Relaxed structures from a DFT study of an O vacancy in amorphous In-Zn oxide (In:Zn = 2:1)

They can include metastable forms and reference structures, such as a clean host or a free molecule. Learned potentials proposed many of the starting structures, and made any amorphous part.

A periodic cell (In48O95Zn24), relaxed in r2SCAN:
167
Lattice="13.0123 0 0 0 13.0123 0 0 0 13.0123" pbc="T T T"
O 3.732 1.353 0.586
In 2.856 12.349 0.652
In 9.236 2.79 0.921
In 4.262 9.396 0.873
O 7.802 11.066 0.905
Zn 5.759 4.776 0.976
O 2.824 7.936 0.968
O 1.168 5.578 1.248
O 7.131 6.173 1.168
Zn 9.734 11.039 1.208
Zn 7.266 0.012 1.298
Zn 1.297 9.266 1.385
O 0.251 12.11 1.388
O 0.955 2.274 1.502
In 12.2 1.008 1.554
O 11.227 2.904 1.636
In 7.499 8.944 1.637
O 4.068 5.488 1.703
O 2.791 10.582 1.836
In 0.007 4.133 2.104
O 10.481 12.679 2.143
In 11.367 7.433 2.168
O 10.848 9.813 2.235
O 8.204 1.358 2.276
O 5.631 12.607 2.34
O 5.656 3.124 2.358
In 4.558 1.319 2.577
O 8.701 4.013 2.562
O 0.48 7.986 2.587
O 5.483 9.131 2.585
O 2.748 0.17 2.738
In 2.291 6.704 2.682
O 8.887 7.806 2.796
In 12.087 11.431 2.98
In 8.021 5.929 3.107
O 11.527 5.364 3.226
Zn 7.323 2.743 3.338
Zn 5.932 11.016 3.289
Zn 10.521 3.712 3.413
In 4.451 4.422 3.548
Zn 9.426 0.543 3.607
O 7.745 10.251 3.6
O 12.606 0.566 3.741
In 1.526 1.528 3.836
In 2.705 11.443 3.858
O 0.448 3.308 4.007
O 6.183 5.54 4.04
In 9.762 9.417 4.042
O 0.824 10.573 3.996
O 3.685 2.425 4.215
O 2.678 5.297 4.18
O 11.296 7.989 4.311
Zn 4.553 8.686 4.269
O 2.71 7.979 4.406
O 10.161 2.218 4.59
In 0.485 8.396 4.623
O 4.442 10.66 4.688
O 11.221 10.987 4.847
O 8.92 5.623 5.021
O 8.587 12.586 5.131
O 7.043 2.607 5.219
Zn 0.977 4.616 5.216
Zn 11.852 1.541 5.375
In 11.037 6.207 5.403
Zn 7.528 10.814 5.428
O 1.822 12.977 5.406
O 0.165 6.493 5.655
O 5.493 0.164 5.843
O 5.134 7.55 5.83
In 0.115 11.551 5.786
In 3.295 6.405 5.931
In 4.903 2.3 5.982
In 9.01 3.65 5.969
O 9.096 9.752 6.011
In 6.537 5.807 6.061
O 4.687 4.581 6.324
O 10.975 4.37 6.393
O 0.517 9.427 6.405
In 7.46 0.784 6.497
Zn 4.867 11.522 6.487
In 10.027 11.732 6.508
O 0.179 2.293 6.675
O 11.748 12.954 6.747
O 1.939 4.975 6.814
O 6.612 10.471 7.107
O 8.889 2.133 7.348
In 1.541 0.797 7.402
O 7.671 4.672 7.377
O 10.834 7.412 7.412
O 3.261 2.032 7.533
O 7.396 7.406 7.502
Zn 12.043 8.969 7.535
Zn 0.851 6.5 7.553
O 2.608 7.558 7.635
In 5.563 8.683 7.561
In 9.136 8.573 7.665
O 4.05 10.271 7.746
O 1.049 11.614 7.71
O 5.981 1.919 7.769
Zn 3.218 3.988 7.794
In 12.1 3.558 7.88
In 2.032 9.653 7.876
O 8.564 12.509 7.918
O 10.998 10.492 8.002
Zn 7.228 3.131 8.518
O 12.975 5.218 8.821
In 12.173 12.028 8.796
Zn 9.512 1.3 8.922
O 0.158 8.08 8.904
In 4.561 1.069 9.037
In 7.742 5.976 9.095
In 7.466 11.145 9.065
O 5.169 7.467 9.16
O 0.443 0.766 9.253
O 3.126 12.573 9.275
O 3.061 4.934 9.475
In 11.518 6.716 9.482
O 8.713 9.428 9.483
O 11.008 2.938 9.574
O 9.744 5.67 9.564
O 5.853 12.503 9.64
In 3.186 7.096 9.688
O 10.734 0.171 9.914
O 6.548 4.443 9.919
O 7.969 2.02 9.998
O 2.61 9.332 9.952
In 4.147 10.911 9.991
O 5.981 9.952 10.335
Zn 1.608 12.619 10.374
O 0.178 11.127 10.457
In 12.199 1.631 10.694
O 4.33 2.213 10.712
In 1.032 4.845 10.699
Zn 7.118 0.556 10.824
Zn 10.443 4.352 10.827
In 0.624 8.899 10.836
In 4.627 4.325 10.863
O 7.678 6.988 10.921
O 8.157 11.738 11.039
In 5.908 7.95 11.102
O 11.424 8.189 11.088
O 1.625 6.867 11.177
In 9.688 9.377 11.321
O 0.583 2.94 11.352
Zn 7.611 3.392 11.361
O 12.005 5.486 11.361
O 4.454 6.473 11.568
In 9.808 12.853 11.8
O 2.792 4.192 12.103
O 1.61 0.136 12.206
In 6.419 11.093 12.218
O 9.115 4.36 12.32
Zn 5.202 1.774 12.417
O 10.594 10.982 12.382
O 4.17 11.056 12.377
O 11.755 0.57 12.464
O 8.814 1.484 12.46
O 5.993 3.591 12.487
In 12.715 11.56 12.482
O 6.306 0.194 12.567
Zn 11.688 6.871 12.646
In 2.044 2.295 12.696
In 8.534 6.374 12.687
O 0.528 9.649 12.74
O 6.093 9.022 12.936
In 2.859 6.088 12.951
O 8.931 8.411 13.006

A periodic cell (In48O95Zn24), relaxed in HSE06:
167
Lattice="13.0123 0 0 0 13.0123 0 0 0 13.0123" pbc="T T T"
O 3.726 1.372 0.586
In 2.926 12.358 0.623
In 9.231 2.773 0.916
In 4.267 9.394 0.875
O 7.786 11.058 0.901
Zn 5.747 4.762 0.98
O 2.841 7.929 0.971
O 7.123 6.147 1.178
Zn 9.726 11.062 1.215
Zn 7.257 0.041 1.266
O 1.186 5.565 1.275
Zn 1.308 9.258 1.362
O 0.183 12.093 1.394
In 12.178 0.998 1.54
O 0.922 2.267 1.475
O 11.216 2.895 1.626
In 7.488 8.959 1.634
O 4.063 5.487 1.717
O 2.791 10.6 1.805
In 0.018 4.113 2.108
In 11.438 7.392 2.18
O 10.466 12.696 2.155
O 8.189 1.369 2.283
O 10.815 9.836 2.262
O 5.619 12.633 2.324
O 5.646 3.128 2.361
O 8.69 4.023 2.527
In 4.55 1.333 2.573
O 0.512 7.991 2.603
O 5.477 9.15 2.58
O 2.746 0.177 2.728
In 2.308 6.701 2.685
O 8.795 7.825 2.83
In 12.053 11.441 3.001
In 8.008 5.928 3.114
O 11.578 5.342 3.223
Zn 7.319 2.761 3.34
Zn 5.934 11.04 3.274
Zn 10.493 3.736 3.387
Zn 9.413 0.566 3.614
In 4.456 4.419 3.555
O 7.733 10.284 3.618
O 12.591 0.581 3.727
In 1.511 1.5 3.824
In 2.687 11.444 3.82
O 0.516 3.301 3.991
In 9.746 9.392 4.035
O 0.822 10.585 4.002
O 6.196 5.51 4.073
O 3.719 2.42 4.223
O 2.71 5.315 4.19
O 11.293 7.968 4.287
Zn 4.547 8.704 4.274
O 2.712 7.975 4.409
O 10.16 2.252 4.598
In 0.493 8.402 4.628
O 4.415 10.681 4.666
O 11.24 10.972 4.869
O 8.989 5.575 4.969
O 7.043 2.598 5.225
Zn 0.999 4.623 5.205
O 8.616 12.6 5.156
Zn 11.846 1.542 5.375
In 11.05 6.199 5.402
Zn 7.561 10.828 5.449
O 1.796 12.994 5.399
O 0.164 6.502 5.65
O 5.125 7.542 5.844
In 0.124 11.542 5.795
O 5.526 0.15 5.864
In 3.283 6.417 5.94
In 4.914 2.273 5.981
In 9.021 3.653 5.977
O 9.12 9.739 6.013
In 6.483 5.776 6.091
O 4.675 4.573 6.344
O 10.967 4.394 6.433
O 0.53 9.422 6.409
In 7.474 0.786 6.506
Zn 4.881 11.5 6.471
In 10.049 11.73 6.514
O 0.15 2.314 6.696
O 11.768 12.951 6.74
O 1.943 4.984 6.812
O 6.626 10.441 7.119
In 1.509 0.822 7.379
O 8.874 2.146 7.359
O 7.676 4.683 7.365
O 10.821 7.428 7.421
O 3.252 2.007 7.531
O 7.388 7.393 7.526
Zn 12.04 8.976 7.537
Zn 0.845 6.499 7.552
O 2.596 7.559 7.643
In 5.565 8.674 7.563
In 9.116 8.566 7.663
O 4.056 10.257 7.737
O 1.069 11.619 7.703
O 5.968 1.916 7.769
Zn 3.214 3.978 7.789
In 12.091 3.581 7.898
In 2.043 9.657 7.871
O 8.57 12.498 7.908
O 11.028 10.519 7.999
Zn 7.217 3.126 8.514
O 12.973 5.227 8.831
In 12.194 12.034 8.795
Zn 9.512 1.324 8.935
O 0.144 8.084 8.915
In 4.558 1.048 9.029
In 7.76 5.964 9.096
In 7.483 11.144 9.065
O 0.458 0.757 9.249
O 5.133 7.513 9.176
O 3.156 12.548 9.335
O 3.057 4.934 9.476
In 11.522 6.725 9.487
O 8.742 9.437 9.482
O 11.028 2.945 9.592
O 9.75 5.69 9.581
O 5.872 12.495 9.604
In 3.173 7.091 9.689
O 10.748 0.182 9.898
O 6.534 4.454 9.895
O 2.603 9.341 9.94
O 7.973 2.034 10.021
In 4.172 10.886 9.972
O 5.992 9.954 10.353
Zn 1.611 12.612 10.387
O 0.17 11.136 10.469
In 12.218 1.625 10.683
O 4.359 2.223 10.674
In 1.032 4.849 10.704
Zn 7.12 0.545 10.81
Zn 10.456 4.37 10.841
In 0.63 8.909 10.822
In 4.614 4.327 10.853
O 7.64 6.96 10.92
O 8.156 11.746 11.033
In 5.894 7.946 11.106
O 11.421 8.191 11.081
O 1.63 6.864 11.176
O 0.602 2.933 11.321
Zn 7.584 3.425 11.347
In 9.693 9.36 11.332
O 12.018 5.495 11.365
O 4.444 6.468 11.567
In 9.825 12.845 11.768
O 2.785 4.186 12.107
O 1.633 0.129 12.227
In 6.427 11.09 12.215
O 9.099 4.358 12.318
O 11.766 0.562 12.439
Zn 5.183 1.781 12.396
O 4.196 11.044 12.39
O 10.578 10.98 12.378
O 6.28 0.19 12.541
O 8.815 1.416 12.512
O 5.969 3.603 12.469
In 12.703 11.541 12.491
Zn 11.711 6.898 12.643
In 2.024 2.292 12.7
In 8.484 6.36 12.685
O 0.512 9.63 12.725
O 6.087 9.012 12.936
In 2.862 6.077 12.958
O 8.917 8.379 12.988

A periodic cell (In48O95Zn24), relaxed in r2SCAN:
167
Lattice="13.0123 0 0 0 13.0123 0 0 0 13.0123" pbc="T T T"
O 3.723 1.407 0.608
In 2.89 12.353 0.643
O 10.725 6.497 0.656
In 4.212 9.375 0.826
In 9.236 2.809 0.928
O 0.901 5.571 0.937
O 2.724 7.942 0.903
O 7.752 11.104 0.95
Zn 5.794 4.873 1.024
Zn 7.352 0.128 1.201
O 7.139 6.319 1.195
Zn 9.688 10.99 1.222
Zn 1.216 9.329 1.401
O 0.212 12.118 1.406
In 12.133 1.026 1.613
O 0.972 2.286 1.62
In 7.468 8.909 1.623
O 11.21 2.94 1.706
O 4.022 5.586 1.723
O 2.759 10.554 1.82
O 10.425 12.659 2.18
O 8.171 1.45 2.346
In 0.111 4.115 2.346
O 10.826 9.772 2.281
O 5.712 12.667 2.338
O 5.549 3.251 2.441
In 11.178 7.456 2.402
O 8.592 4.134 2.473
In 2.122 6.709 2.539
O 0.363 7.97 2.547
O 5.452 9.15 2.54
In 4.585 1.314 2.572
O 2.781 0.12 2.715
O 8.949 7.817 2.84
In 12.049 11.423 2.987
In 7.89 6.023 3.218
Zn 5.958 11.04 3.222
Zn 7.286 2.848 3.34
O 11.701 5.421 3.289
Zn 10.386 3.939 3.413
In 4.019 4.323 3.454
Zn 9.407 0.623 3.634
O 1.993 4.928 3.561
O 7.705 10.213 3.643
O 12.589 0.485 3.758
In 1.51 1.423 3.836
In 2.681 11.404 3.845
O 0.807 10.501 3.964
In 9.726 9.466 4.116
O 3.565 2.328 4.212
O 0.224 3.07 4.242
Zn 4.562 8.708 4.228
O 2.76 7.741 4.326
O 11.285 8.031 4.488
O 10.151 2.304 4.589
In 0.47 8.354 4.615
O 4.43 10.656 4.667
O 9.289 5.397 4.817
O 11.209 10.997 4.868
O 6.99 2.589 5.207
Zn 0.892 4.558 5.232
O 8.567 12.635 5.156
Zn 11.94 1.763 5.285
O 4.782 4.808 5.393
Zn 7.499 10.871 5.445
O 1.821 12.884 5.408
In 11.124 6.191 5.552
In 6.726 6.01 5.744
O 0.233 6.463 5.697
O 5.203 7.664 5.805
In 0.099 11.521 5.787
O 5.451 0.185 5.915
In 4.89 2.313 5.91
In 3.436 6.447 5.927
In 9.057 3.646 6.017
O 9.069 9.842 6.061
O 0.587 9.397 6.375
In 7.426 0.819 6.521
O 11.034 4.326 6.511
Zn 4.833 11.51 6.487
In 10.032 11.801 6.516
O 2.168 4.94 6.617
O 0.257 2.276 6.803
O 11.783 12.939 6.804
O 6.597 10.563 7.132
O 7.576 4.778 7.229
In 1.529 0.685 7.438
O 8.794 2.206 7.445
O 10.883 7.425 7.445
O 3.22 2.001 7.5
Zn 0.977 6.482 7.54
O 7.528 7.515 7.477
O 2.722 7.517 7.63
In 5.669 8.72 7.59
Zn 12.13 8.958 7.554
O 5.913 2.068 7.74
In 9.264 8.712 7.745
O 1.027 11.55 7.733
O 4.054 10.247 7.76
Zn 2.805 3.789 7.946
In 2.043 9.608 7.907
O 8.574 12.573 7.947
In 12.096 3.47 7.986
O 10.992 10.439 7.986
Zn 7.242 3.199 8.501
O 0.103 5.163 8.725
O 0.314 8.054 8.833
In 12.152 11.997 8.823
In 4.575 1.085 9.007
Zn 9.469 1.297 8.991
In 7.797 6.033 9.023
In 7.468 11.197 9.098
O 5.276 7.459 9.163
O 0.437 0.726 9.294
O 3.115 12.596 9.258
O 3.056 4.929 9.444
O 9.799 5.569 9.418
In 11.571 6.666 9.455
O 8.682 9.479 9.547
O 10.981 2.859 9.633
O 5.844 12.539 9.62
In 3.265 7.153 9.707
O 6.56 4.512 9.861
O 10.721 0.138 9.951
O 2.633 9.32 9.984
In 4.161 10.922 9.974
O 7.95 2.078 10.079
O 5.989 9.965 10.343
Zn 1.623 12.609 10.411
O 0.189 11.131 10.48
In 1.12 4.789 10.623
In 12.216 1.593 10.74
O 4.365 2.258 10.667
Zn 10.373 4.329 10.798
In 4.655 4.352 10.837
O 11.454 8.295 10.786
In 0.571 8.879 10.829
Zn 7.093 0.606 10.89
O 7.833 6.894 10.977
O 1.647 6.838 11.146
In 6.083 7.928 11.104
O 8.105 11.814 11.062
O 12.08 5.343 11.169
O 0.644 2.9 11.332
Zn 7.56 3.544 11.344
In 9.759 9.327 11.338
O 4.499 6.498 11.527
In 9.8 12.825 11.83
O 2.828 4.195 12.113
O 1.607 0.151 12.241
In 6.411 11.1 12.248
O 9.109 4.296 12.306
Zn 5.173 1.842 12.41
O 10.595 10.973 12.418
O 4.143 11.063 12.377
O 11.732 0.596 12.513
O 5.958 3.674 12.514
In 12.701 11.562 12.501
O 6.183 0.206 12.565
O 8.7 1.272 12.702
O 0.464 9.63 12.74
In 2.015 2.316 12.766
In 8.776 6.419 12.837
Zn 12.35 5.99 12.909
In 2.882 6.123 12.865
O 6.042 9.019 12.918
O 8.823 8.56 13.002

A periodic cell (In48O95Zn24), relaxed in HSE06:
167
Lattice="13.0123 0 0 0 13.0123 0 0 0 13.0123" pbc="T T T"
O 3.715 1.408 0.592
In 2.94 12.349 0.616
O 10.719 6.538 0.655
In 4.223 9.366 0.84
In 9.226 2.809 0.933
O 0.903 5.578 0.933
O 2.742 7.932 0.906
Zn 5.791 4.888 1.017
O 7.736 11.082 0.965
Zn 7.339 0.135 1.199
O 7.157 6.324 1.209
Zn 9.683 11.008 1.234
Zn 1.226 9.32 1.381
O 0.154 12.115 1.414
In 12.108 1.025 1.594
O 0.95 2.292 1.595
In 7.467 8.891 1.606
O 11.194 2.932 1.699
O 4.017 5.579 1.719
O 2.762 10.562 1.799
O 10.41 12.67 2.192
O 8.159 1.457 2.345
In 0.116 4.114 2.329
O 10.812 9.785 2.307
O 5.694 12.682 2.345
O 5.52 3.245 2.437
In 11.178 7.457 2.412
In 4.567 1.321 2.547
O 8.568 4.133 2.463
In 2.119 6.711 2.533
O 5.466 9.15 2.539
O 0.371 7.979 2.555
O 2.771 0.121 2.695
O 8.938 7.83 2.845
In 12.026 11.445 3.007
O 11.733 5.426 3.246
In 7.91 6.027 3.229
Zn 5.975 11.044 3.211
Zn 7.263 2.848 3.341
Zn 10.374 3.978 3.401
In 4.011 4.318 3.451
O 1.999 4.932 3.535
Zn 9.398 0.647 3.639
O 12.564 0.52 3.731
O 7.703 10.227 3.683
In 1.491 1.408 3.8
In 2.666 11.406 3.814
O 0.804 10.512 3.972
In 9.717 9.469 4.122
O 3.566 2.309 4.21
O 0.26 3.077 4.225
Zn 4.571 8.713 4.236
O 2.759 7.74 4.318
O 11.281 8.03 4.482
O 10.134 2.344 4.601
In 0.464 8.362 4.612
O 4.397 10.657 4.649
O 9.359 5.373 4.769
O 11.227 10.996 4.883
Zn 11.942 1.829 5.233
O 6.91 2.543 5.196
Zn 0.91 4.586 5.206
O 8.605 12.648 5.181
O 4.73 4.896 5.342
O 1.784 12.903 5.388
Zn 7.534 10.883 5.484
In 11.121 6.219 5.577
In 6.642 5.954 5.679
O 0.224 6.475 5.694
O 5.209 7.669 5.828
In 0.114 11.492 5.804
O 5.498 0.106 5.929
In 4.856 2.149 5.894
In 3.412 6.481 5.928
In 9.071 3.683 6.03
O 9.105 9.841 6.075
O 0.607 9.383 6.38
In 7.446 0.822 6.519
Zn 4.848 11.44 6.486
In 10.061 11.801 6.529
O 11.015 4.374 6.552
O 2.169 4.948 6.614
O 0.188 2.301 6.806
O 11.825 12.897 6.832
O 7.559 4.803 7.186
O 6.623 10.531 7.164
In 1.445 0.712 7.394
O 8.765 2.233 7.435
O 3.183 1.954 7.502
Zn 0.971 6.472 7.544
O 10.878 7.437 7.461
O 2.706 7.512 7.642
O 7.553 7.541 7.565
In 5.705 8.694 7.609
Zn 12.143 8.954 7.561
O 5.868 2.036 7.728
O 1.065 11.548 7.732
In 9.272 8.731 7.77
O 4.072 10.206 7.774
Zn 2.819 3.777 7.922
In 2.062 9.608 7.913
O 8.589 12.576 7.941
In 12.075 3.506 8.003
O 11.016 10.44 7.991
Zn 7.186 3.196 8.47
O 0.101 5.165 8.742
In 12.164 11.986 8.83
O 0.305 8.047 8.852
In 4.561 1.049 9.02
Zn 9.452 1.319 8.992
In 7.819 6.02 9.019
In 7.492 11.208 9.111
O 5.24 7.497 9.196
O 0.452 0.711 9.287
O 3.055 4.912 9.439
O 9.812 5.582 9.436
O 3.164 12.542 9.352
In 11.579 6.673 9.475
O 10.993 2.864 9.642
O 8.738 9.525 9.569
O 5.875 12.535 9.601
In 3.253 7.142 9.713
O 6.551 4.52 9.827
O 10.728 0.15 9.937
O 2.626 9.313 9.984
In 4.193 10.874 9.978
O 7.935 2.089 10.074
O 6.017 9.964 10.372
Zn 1.622 12.59 10.414
O 0.172 11.131 10.491
O 4.404 2.265 10.641
In 1.129 4.782 10.629
In 12.228 1.584 10.718
Zn 10.389 4.337 10.814
In 4.651 4.352 10.827
O 11.465 8.29 10.806
In 0.574 8.884 10.826
Zn 7.093 0.601 10.88
O 7.807 6.859 10.986
O 1.658 6.825 11.146
In 6.08 7.912 11.116
O 8.111 11.83 11.075
O 12.099 5.343 11.179
O 0.663 2.88 11.297
Zn 7.554 3.567 11.325
In 9.787 9.334 11.358
O 4.493 6.477 11.53
In 9.814 12.837 11.811
O 2.818 4.182 12.111
O 1.619 0.129 12.257
O 9.104 4.3 12.31
In 6.427 11.098 12.255
Zn 5.17 1.854 12.401
O 4.18 11.047 12.404
O 10.59 10.989 12.427
O 11.747 0.597 12.489
O 5.952 3.692 12.498
In 12.699 11.559 12.51
O 6.184 0.213 12.561
O 8.732 1.267 12.711
O 0.469 9.633 12.726
In 1.997 2.304 12.761
In 8.771 6.421 12.838
Zn 12.344 6.017 12.913
In 2.885 6.106 12.867
O 6.035 9 12.921
O 8.808 8.555 12.979
